Relaxed structures from a DFT study of atomic O adsorbed on bare Ni(100)

They can include metastable forms and reference structures, such as a clean host or a free molecule. Learned potentials proposed many of the starting structures, and made any amorphous part.

A slab (Ni64O, net moment 48.8 μB), relaxed in r2SCAN+rVV10 with the first 32 atoms held:
65
Lattice="9.8011 0 0 0 9.8011 0 0 0 22" pbc="T T F"
Ni 1.225 1.225 5
Ni 3.675 1.225 5
Ni 6.126 1.225 5
Ni 8.576 1.225 5
Ni 1.225 3.675 5
Ni 3.675 3.675 5
Ni 6.126 3.675 5
Ni 8.576 3.675 5
Ni 1.225 6.126 5
Ni 3.675 6.126 5
Ni 6.126 6.126 5
Ni 8.576 6.126 5
Ni 1.225 8.576 5
Ni 3.675 8.576 5
Ni 6.126 8.576 5
Ni 8.576 8.576 5
Ni 0 0 6.733
Ni 2.45 0 6.733
Ni 4.901 0 6.733
Ni 7.351 0 6.733
Ni 0 2.45 6.733
Ni 2.45 2.45 6.733
Ni 4.901 2.45 6.733
Ni 7.351 2.45 6.733
Ni 0 4.901 6.733
Ni 2.45 4.901 6.733
Ni 4.901 4.901 6.733
Ni 7.351 4.901 6.733
Ni 0 7.351 6.733
Ni 2.45 7.351 6.733
Ni 4.901 7.351 6.733
Ni 7.351 7.351 6.733
Ni 6.126 6.126 8.426
Ni 1.225 1.225 8.493
Ni 3.673 1.225 8.502
Ni 6.125 1.225 8.48
Ni 8.579 1.225 8.501
Ni 1.225 3.673 8.502
Ni 3.682 3.682 8.517
Ni 6.125 3.679 8.494
Ni 8.569 3.682 8.516
Ni 1.225 6.126 8.48
Ni 3.678 6.125 8.494
Ni 8.574 6.126 8.493
Ni 1.225 8.578 8.502
Ni 3.682 8.57 8.516
Ni 6.127 8.574 8.494
Ni 8.57 8.569 8.517
Ni 4.91 0.003 10.161
Ni 7.344 0.003 10.161
Ni 4.908 2.445 10.161
Ni 7.341 2.447 10.16
Ni 2.45 2.451 10.163
Ni 9.8 2.451 10.163
Ni 0.004 4.909 10.161
Ni 2.448 4.909 10.161
Ni 4.899 4.897 10.243
Ni 7.352 4.899 10.242
Ni 0.004 7.342 10.161
Ni 2.446 7.342 10.161
Ni 4.899 7.351 10.242
Ni 7.353 7.352 10.242
Ni 2.453 9.8 10.164
Ni 9.8 9.8 10.163
O 6.127 6.124 11.111

A slab (Ni64O, net moment 40.8 μB), relaxed in rev-vdW-DF2 with the first 32 atoms held:
65
Lattice="9.8913 0 0 0 9.8913 0 0 0 22.2024" pbc="T T F"
Ni 1.236 1.236 5.046
Ni 3.709 1.236 5.046
Ni 6.182 1.236 5.046
Ni 8.655 1.236 5.046
Ni 1.236 3.709 5.046
Ni 3.709 3.709 5.046
Ni 6.182 3.709 5.046
Ni 8.655 3.709 5.046
Ni 1.236 6.182 5.046
Ni 3.709 6.182 5.046
Ni 6.182 6.182 5.046
Ni 8.655 6.182 5.046
Ni 1.236 8.655 5.046
Ni 3.709 8.655 5.046
Ni 6.182 8.655 5.046
Ni 8.655 8.655 5.046
Ni 0 0 6.795
Ni 2.473 0 6.795
Ni 4.946 0 6.795
Ni 7.419 0 6.795
Ni 0 2.473 6.795
Ni 2.473 2.473 6.795
Ni 4.946 2.473 6.795
Ni 7.419 2.473 6.795
Ni 0 4.946 6.795
Ni 2.473 4.946 6.795
Ni 4.946 4.946 6.795
Ni 7.419 4.946 6.795
Ni 0 7.419 6.795
Ni 2.473 7.419 6.795
Ni 4.946 7.419 6.795
Ni 7.419 7.419 6.795
Ni 3.709 3.709 8.492
Ni 1.247 1.246 8.576
Ni 3.71 1.236 8.563
Ni 6.173 1.247 8.576
Ni 8.655 1.234 8.563
Ni 1.236 3.709 8.562
Ni 6.183 3.71 8.563
Ni 8.655 3.709 8.561
Ni 1.246 6.173 8.576
Ni 3.71 6.183 8.563
Ni 6.172 6.173 8.576
Ni 8.655 6.183 8.563
Ni 1.235 8.655 8.563
Ni 3.71 8.655 8.561
Ni 6.184 8.655 8.563
Ni 8.655 8.655 8.564
Ni 0.002 0.002 10.257
Ni 7.417 0.001 10.257
Ni 2.47 2.471 10.327
Ni 4.948 2.471 10.327
Ni 7.422 2.473 10.254
Ni 9.888 2.474 10.254
Ni 2.471 4.948 10.327
Ni 4.948 4.948 10.328
Ni 7.422 4.945 10.254
Ni 9.888 4.945 10.254
Ni 0.002 7.417 10.257
Ni 2.474 7.422 10.254
Ni 4.945 7.422 10.254
Ni 7.417 7.417 10.257
Ni 2.474 9.888 10.254
Ni 4.946 9.888 10.254
O 3.709 3.71 11.149

A slab (Ni64O, net moment 41 μB), relaxed in vdW-DF2 with the first 32 atoms held:
65
Lattice="10.2343 0 0 0 10.2343 0 0 0 22.9724" pbc="T T F"
Ni 1.279 1.279 5.221
Ni 3.837 1.279 5.221
Ni 6.397 1.279 5.221
Ni 8.955 1.279 5.221
Ni 1.279 3.837 5.221
Ni 3.837 3.837 5.221
Ni 6.397 3.837 5.221
Ni 8.955 3.837 5.221
Ni 1.279 6.397 5.221
Ni 3.837 6.397 5.221
Ni 6.397 6.397 5.221
Ni 8.955 6.397 5.221
Ni 1.279 8.955 5.221
Ni 3.837 8.955 5.221
Ni 6.397 8.955 5.221
Ni 8.955 8.955 5.221
Ni 0 0 7.031
Ni 2.558 0 7.031
Ni 5.118 0 7.031
Ni 7.676 0 7.031
Ni 0 2.558 7.031
Ni 2.558 2.558 7.031
Ni 5.118 2.558 7.031
Ni 7.676 2.558 7.031
Ni 0 5.118 7.031
Ni 2.558 5.118 7.031
Ni 5.118 5.118 7.031
Ni 7.676 5.118 7.031
Ni 0 7.676 7.031
Ni 2.558 7.676 7.031
Ni 5.118 7.676 7.031
Ni 7.676 7.676 7.031
Ni 3.837 3.837 8.768
Ni 1.293 1.292 8.88
Ni 3.838 1.28 8.862
Ni 6.384 1.293 8.88
Ni 8.955 1.278 8.863
Ni 1.28 3.837 8.861
Ni 6.396 3.838 8.862
Ni 8.955 3.837 8.862
Ni 1.292 6.384 8.88
Ni 3.838 6.396 8.862
Ni 6.383 6.384 8.88
Ni 8.955 6.396 8.863
Ni 1.28 8.955 8.863
Ni 3.838 8.955 8.862
Ni 6.397 8.955 8.863
Ni 8.955 8.955 8.863
Ni 0.002 0.002 10.607
Ni 7.674 0.001 10.607
Ni 7.678 2.559 10.606
Ni 10.233 2.56 10.606
Ni 7.678 5.116 10.606
Ni 10.233 5.116 10.606
Ni 0.002 7.674 10.607
Ni 2.56 7.678 10.606
Ni 5.116 7.678 10.606
Ni 7.674 7.674 10.607
Ni 2.56 10.233 10.606
Ni 5.117 10.233 10.606
Ni 2.551 2.552 10.691
Ni 5.124 2.552 10.691
Ni 2.552 5.124 10.691
Ni 5.124 5.124 10.692
O 3.837 3.838 11.506

A slab (Ni64O, net moment 43.2 μB), relaxed in RPBE with the first 32 atoms held:
65
Lattice="10.0491 0 0 0 10.0491 0 0 0 22.5566" pbc="T T F"
Ni 1.256 1.256 5.127
Ni 3.768 1.256 5.127
Ni 6.281 1.256 5.127
Ni 8.793 1.256 5.127
Ni 1.256 3.768 5.127
Ni 3.768 3.768 5.127
Ni 6.281 3.768 5.127
Ni 8.793 3.768 5.127
Ni 1.256 6.281 5.127
Ni 3.768 6.281 5.127
Ni 6.281 6.281 5.127
Ni 8.793 6.281 5.127
Ni 1.256 8.793 5.127
Ni 3.768 8.793 5.127
Ni 6.281 8.793 5.127
Ni 8.793 8.793 5.127
Ni 0 0 6.903
Ni 2.512 0 6.903
Ni 5.025 0 6.903
Ni 7.537 0 6.903
Ni 0 2.512 6.903
Ni 2.512 2.512 6.903
Ni 5.025 2.512 6.903
Ni 7.537 2.512 6.903
Ni 0 5.025 6.903
Ni 2.512 5.025 6.903
Ni 5.025 5.025 6.903
Ni 7.537 5.025 6.903
Ni 0 7.537 6.903
Ni 2.512 7.537 6.903
Ni 5.025 7.537 6.903
Ni 7.537 7.537 6.903
Ni 3.768 3.768 8.624
Ni 1.268 1.267 8.716
Ni 3.769 1.257 8.702
Ni 6.27 1.268 8.716
Ni 8.793 1.254 8.702
Ni 1.257 3.768 8.701
Ni 6.28 3.769 8.702
Ni 8.793 3.768 8.7
Ni 1.267 6.27 8.716
Ni 3.769 6.28 8.702
Ni 6.269 6.27 8.716
Ni 8.793 6.282 8.702
Ni 1.256 8.793 8.702
Ni 3.769 8.793 8.7
Ni 6.282 8.793 8.702
Ni 8.793 8.793 8.702
Ni 0.002 0.002 10.413
Ni 7.535 0.001 10.413
Ni 7.54 2.513 10.41
Ni 10.046 2.514 10.41
Ni 7.54 5.023 10.41
Ni 10.046 5.023 10.41
Ni 0.002 7.535 10.413
Ni 2.514 7.54 10.41
Ni 5.023 7.54 10.41
Ni 7.535 7.535 10.413
Ni 2.514 10.046 10.41
Ni 5.024 10.046 10.41
Ni 2.516 2.517 10.487
Ni 5.02 2.517 10.487
Ni 2.517 5.02 10.487
Ni 5.02 5.02 10.488
O 3.768 3.769 11.347
